Relaxed structures from a DFT study of the aqueous cleavage of the Si-O bond of SiF3-OPO(OH)2 (a cluster model of phosphosilicate glass) by water (helped by H3PO4); 3 further explicit waters

They can include metastable forms and fragments. Learned potentials proposed many of the starting structures.

The products' complex (3 F, 13 H, 12 O, 2 P and 1 Si atoms, singlet), relaxed in B3LYP-D4 in a continuum of water:
31
pbc="F F F"
O -1.993 0.308 1.102
P -1.235 1.588 1.198
O -1.913 2.698 2.091
O -1.05 2.288 -0.202
O 0.161 1.456 1.866
Si 1.413 -2.153 1.506
F 2.92 -2.745 1.698
F 0.8 -3.294 2.597
F 2.029 -0.996 0.408
O 0.471 -2.772 0.266
O -0.633 0.524 -2.108
P -1.251 -0.844 -2.142
O -0.21 -2 -2.067
O -1.968 -1.02 -3.531
O -2.325 -1.047 -1.033
O 1.84 0.801 -1.469
O 0.929 -0.888 2.495
O 1.686 3.184 -0.622
H -2.79 2.998 1.792
H -0.94 1.644 -0.971
H 1.859 1.766 -1.082
H -0.094 -3.52 0.517
H 2.172 3.366 0.199
H 0.097 -2.283 -1.131
H -2.329 -1.904 -3.725
H 1.959 0.155 -0.722
H 0.886 0.66 -1.801
H 0.481 -1.158 3.311
H 0.478 0.508 2.096
H 0.742 3.189 -0.369
H -2.194 -0.507 -0.168

An intermediate (3 F, 13 H, 12 O, 2 P and 1 Si atoms, singlet), relaxed in B3LYP-D4 in a continuum of water:
31
pbc="F F F"
O 0.162 -0.584 -3.128
P -0.251 -1.399 -1.868
O -0.29 -2.871 -2.433
O -1.53 -0.954 -1.244
O 0.934 -1.302 -0.859
Si 1.536 -2.057 0.518
F 3.04 -2.649 0.4
F 2.155 -0.544 1
F 0.877 -3.543 0.023
O 0.506 -0.377 3.818
O 0.612 1.536 0.309
P -0.675 1.579 1.237
O -1.45 2.833 0.758
O -0.341 1.68 2.691
O -1.502 0.282 0.983
O 0.713 -2.129 1.968
O 0.245 1.925 -2.476
O -2.225 2.838 -1.661
H -0.077 -3.544 -1.755
H -1.514 -0.157 0.059
H 0.158 0.514 3.363
H 1.384 -0.203 4.201
H 1.249 0.806 0.517
H -1.801 2.828 -0.219
H -2.897 2.157 -1.827
H 0.619 -1.086 3.08
H 0.153 -2.909 2.11
H 0.539 1.885 -1.54
H 0.205 0.42 -2.963
H 0.879 2.497 -2.938
H -1.413 2.526 -2.126

The reactants' complex (3 F, 13 H, 12 O, 2 P and 1 Si atoms, singlet), relaxed in B3LYP-D4 in a continuum of water:
31
pbc="F F F"
O -2.028 0.29 -0.103
P -1.194 -0.549 -1.005
O -1.963 -1.034 -2.255
O -0.556 -1.795 -0.337
O 0.018 0.34 -1.542
Si 1.467 0.437 -2.208
F 2.37 -0.849 -2.055
F 1.252 0.576 -3.779
F 2.233 1.757 -1.809
O 2.069 0.282 0.482
O -0.631 -1.47 4.305
P -0.441 -0.555 3.014
O 0.366 -1.277 1.949
O 0.143 0.737 3.514
O -1.935 -0.368 2.498
O 0.981 2.283 1.688
O -1.149 2.848 0.389
O -0.637 -2.326 -4.002
H -1.427 -1.563 -2.963
H -0.182 -1.636 0.622
H -2.012 -0.093 1.542
H 3.009 0.132 0.664
H -0.984 -2.358 4.124
H 0.628 1.718 2.483
H 1.574 -0.378 1.028
H 0.152 2.55 1.138
H 1.494 1.595 1.137
H -1.519 1.964 0.153
H -0.986 3.295 -0.457
H -0.198 -1.723 -4.624
H 0.084 -2.831 -3.59

An intermediate (3 F, 13 H, 12 O, 2 P and 1 Si atoms, singlet), relaxed in B3LYP-D4 in a continuum of water:
31
pbc="F F F"
O 0.772 -0.949 -1.856
P -0.046 -1.624 -0.806
O -1.479 -1.001 -0.651
O -0.253 -3.133 -1.083
O 0.642 -1.53 0.596
Si 0.555 -0.959 2.147
F 1.977 -0.927 2.907
F 0.197 -2.472 2.772
F -0.801 -0.355 2.792
O -1.031 2.554 1.312
O -0.298 1.047 -3.213
P -0.674 2.283 -2.32
O 0.636 2.912 -1.719
O -1.455 1.626 -1.096
O -1.448 3.287 -3.072
O 0.89 0.755 1.58
O 2.19 1.067 -0.653
O -0.652 -4.506 1.027
H -1.524 -0.016 -0.815
H -0.45 -3.722 -0.254
H -1.785 2.495 1.923
H -0.711 3.469 1.371
H 0.125 0.268 -2.735
H 1.283 2.264 -1.3
H -1.342 2.066 -0.196
H 0.14 1.42 1.529
H 1.479 0.89 0.769
H 1.9 0.276 -1.169
H 3.158 1.112 -0.706
H -0.406 -3.886 1.744
H -1.589 -4.71 1.174
